Relaxed crystal structures

Li5Sn2 (R-3m), relaxed in PBE:
{"group": "R-3m", "cell": {"a": 4.714, "c": 19.802}, "sites": [["Sn", "6c", 0, 0, 0.0738], ["Li", "6c", 0, 0, 0.2141], ["Li", "6c", 0, 0, 0.3544], ["Li", "3b", 0, 0, 0.5]]}

Li3Sn (Fm-3m), relaxed in PBE:
{"group": "Fm-3m", "cell": {"a": 6.575}, "sites": [["Sn", "4a", 0, 0, 0], ["Li", "4b", 0.5, 0.5, 0.5], ["Li", "8c", 0.25, 0.25, 0.25]]}

Li3Sn (R-3m), relaxed in PBE:
{"group": "R-3m", "cell": {"a": 4.702, "c": 22.611}, "sites": [["Sn", "6c", 0, 0, 0.069], ["Li", "6c", 0, 0, 0.1977], ["Li", "6c", 0, 0, 0.3166], ["Li", "6c", 0, 0, 0.4357]]}

Li3Sn (P63/mmc), relaxed in PBE:
{"group": "P6_3/mmc", "cell": {"a": 4.71, "c": 8.481}, "sites": [["Sn", "2c", "1/3", "2/3", 0.25], ["Li", "2b", 0, 0, 0.25], ["Li", "4f", "1/3", "2/3", 0.586]]}
